Relaxed structures: Al3Sc(111) on SrHfO3(001) (orthorhombic perovskite structure)

The metal film is strained to fit the substrate, and the learned potential PET-MAD placed it. DFT then relaxed the substrate's upper half and the film's two nearest planes, with the rest of the film rigid.

The substrate's slab alone (24 Hf, 72 O and 24 Sr atoms), relaxed in r2SCAN+rVV10:
120
Lattice="5.781 0 0 0 24.4178 0 0 0 30.7893" pbc="T T F"
O 3.882 4.115 5.5
O 3.882 8.093 5.5
O 3.882 12.255 5.5
O 3.882 16.233 5.5
O 3.882 20.394 5.5
O 3.882 24.372 5.5
O 0.201 2.034 6.038
O 0.201 10.174 6.038
O 0.201 18.313 6.038
Sr 2.749 2.035 6.189
Sr 2.749 10.174 6.189
Sr 2.749 18.313 6.189
Sr 2.731 6.104 6.349
Sr 2.731 14.244 6.349
Sr 2.731 22.383 6.349
Hf 5.54 0.048 6.476
Hf 5.539 4.021 6.476
O 0.145 6.104 6.472
Hf 5.54 8.187 6.476
Hf 5.539 12.161 6.476
O 0.145 14.243 6.472
Hf 5.54 16.326 6.476
Hf 5.539 20.3 6.476
O 0.145 22.383 6.472
O 1.655 0.17 7.608
O 1.655 3.899 7.608
O 1.655 8.309 7.608
O 1.655 12.039 7.608
O 1.655 16.448 7.608
O 1.655 20.178 7.608
O 4.643 0.25 8.194
O 4.643 3.819 8.194
O 4.643 8.389 8.194
O 4.643 11.958 8.194
O 4.643 16.528 8.194
O 4.643 20.098 8.194
O 3.046 6.104 8.876
O 3.046 14.244 8.876
O 3.046 22.383 8.876
Sr 0.161 2.034 9.342
Hf 2.835 4.086 9.261
Sr 5.63 6.104 9.323
Hf 2.835 8.123 9.261
Sr 0.161 10.174 9.342
Hf 2.835 12.225 9.261
Sr 5.63 14.243 9.323
Hf 2.835 16.262 9.261
Sr 0.161 18.313 9.342
Hf 2.835 20.364 9.261
Sr 5.63 22.383 9.323
Hf 2.835 24.401 9.261
O 2.79 2.035 9.633
O 2.79 10.174 9.633
O 2.79 18.313 9.633
O 1.257 4.371 10.546
O 1.257 7.838 10.546
O 1.257 12.51 10.546
O 1.257 15.977 10.546
O 1.257 20.65 10.546
O 1.257 24.116 10.546
O 4.138 4.354 10.942
O 4.138 7.855 10.942
O 4.138 12.493 10.942
O 4.138 15.994 10.942
O 4.138 20.633 10.942
O 4.138 24.133 10.942
O 5.692 2.035 11.835
O 5.692 10.174 11.835
O 5.692 18.313 11.835
Sr 3.054 2.035 12.122
Sr 2.739 6.104 12.148
Sr 3.054 10.174 12.122
Sr 2.739 14.244 12.148
Sr 3.054 18.313 12.122
Sr 2.739 22.383 12.148
Hf 5.729 4.083 12.213
Hf 5.729 8.126 12.213
Hf 5.729 12.222 12.213
Hf 5.729 16.265 12.213
Hf 5.729 20.361 12.213
Hf 5.729 24.404 12.213
O 0.154 6.104 12.589
O 0.154 14.244 12.589
O 0.154 22.383 12.589
O 1.761 0.246 13.274
O 1.761 3.824 13.274
O 1.761 8.386 13.274
O 1.761 11.963 13.274
O 1.761 16.525 13.274
O 1.761 20.102 13.274
O 4.559 0.173 13.871
O 4.559 3.896 13.871
O 4.559 8.313 13.871
O 4.559 12.035 13.871
O 4.559 16.452 13.871
O 4.559 20.174 13.871
Hf 2.656 0.048 14.993
Hf 2.656 4.021 14.993
O 3.042 6.104 14.993
Hf 2.656 8.188 14.993
Hf 2.656 12.16 14.993
O 3.042 14.244 14.993
Hf 2.656 16.327 14.993
Hf 2.656 20.3 14.993
O 3.042 22.383 14.993
Sr 5.629 6.104 15.121
Sr 5.629 14.244 15.121
Sr 5.629 22.383 15.121
Sr 5.644 2.035 15.298
Sr 5.644 10.174 15.298
Sr 5.644 18.313 15.298
O 3.095 2.035 15.433
O 3.095 10.174 15.433
O 3.095 18.313 15.433
O 1.001 4.117 15.972
O 1.001 8.092 15.972
O 1.001 12.256 15.972
O 1.001 16.231 15.972
O 1.001 20.395 15.972
O 1.001 24.37 15.972

The strained film alone (60 Al and 20 Sc atoms), relaxed in r2SCAN+rVV10:
80
Lattice="5.781 0 0 0 24.4178 0 0 0 30.7893" pbc="T T F"
Al 4.115 1.958 17.824
Al 0.647 6.842 17.824
Al 2.959 11.725 17.824
Al 5.271 16.609 17.824
Al 1.803 21.493 17.824
Al 5.343 4.353 17.874
Al 1.874 9.236 17.874
Al 4.186 14.12 17.874
Al 0.718 19.004 17.874
Al 3.03 23.887 17.874
Al 1.164 2.049 17.951
Sc 2.436 4.427 18.008
Al 3.477 6.932 17.951
Sc 4.749 9.31 18.007
Al 0.008 11.816 17.951
Sc 1.28 14.194 18.007
Al 2.32 16.7 17.951
Sc 3.593 19.078 18.008
Al 4.633 21.583 17.951
Sc 0.124 23.961 18.008
Al 5.605 1.198 20.308
Al 1.001 3.611 20.322
Al 3.951 3.562 20.307
Al 2.136 6.081 20.308
Al 0.483 8.445 20.307
Al 3.314 8.495 20.322
Al 4.449 10.965 20.308
Al 2.795 13.329 20.307
Al 5.626 13.378 20.321
Al 0.98 15.848 20.308
Al 5.107 18.213 20.307
Al 2.157 18.262 20.322
Al 3.292 20.732 20.308
Al 1.639 23.096 20.307
Al 4.47 23.146 20.322
Sc 2.722 1.157 20.356
Sc 5.034 6.04 20.356
Sc 1.566 10.924 20.356
Sc 3.878 15.807 20.356
Sc 0.409 20.691 20.356
Al 1.372 0.338 22.716
Al 4.262 0.338 22.716
Al 2.528 2.78 22.716
Sc 5.418 2.78 22.716
Al 0.794 5.222 22.716
Al 3.684 5.222 22.716
Sc 1.95 7.664 22.716
Al 4.84 7.664 22.716
Al 0.216 10.105 22.716
Al 3.106 10.105 22.716
Al 1.372 12.547 22.716
Sc 4.262 12.547 22.716
Al 2.528 14.989 22.716
Al 5.418 14.989 22.716
Sc 0.794 17.431 22.716
Al 3.684 17.431 22.716
Al 1.95 19.873 22.716
Al 4.84 19.873 22.716
Al 0.216 22.314 22.716
Sc 3.106 22.314 22.716
Al 1.179 1.966 25.071
Al 4.07 1.966 25.071
Sc 2.335 4.408 25.071
Al 5.226 4.408 25.071
Al 0.601 6.85 25.071
Al 3.491 6.85 25.071
Al 1.757 9.292 25.071
Sc 4.648 9.292 25.071
Al 0.023 11.733 25.071
Al 2.913 11.733 25.071
Sc 1.179 14.175 25.071
Al 4.07 14.175 25.071
Al 2.335 16.617 25.071
Al 5.226 16.617 25.071
Al 0.601 19.059 25.071
Sc 3.491 19.059 25.071
Al 1.757 21.5 25.071
Al 4.648 21.5 25.071
Sc 0.023 23.942 25.071
Al 2.913 23.942 25.071
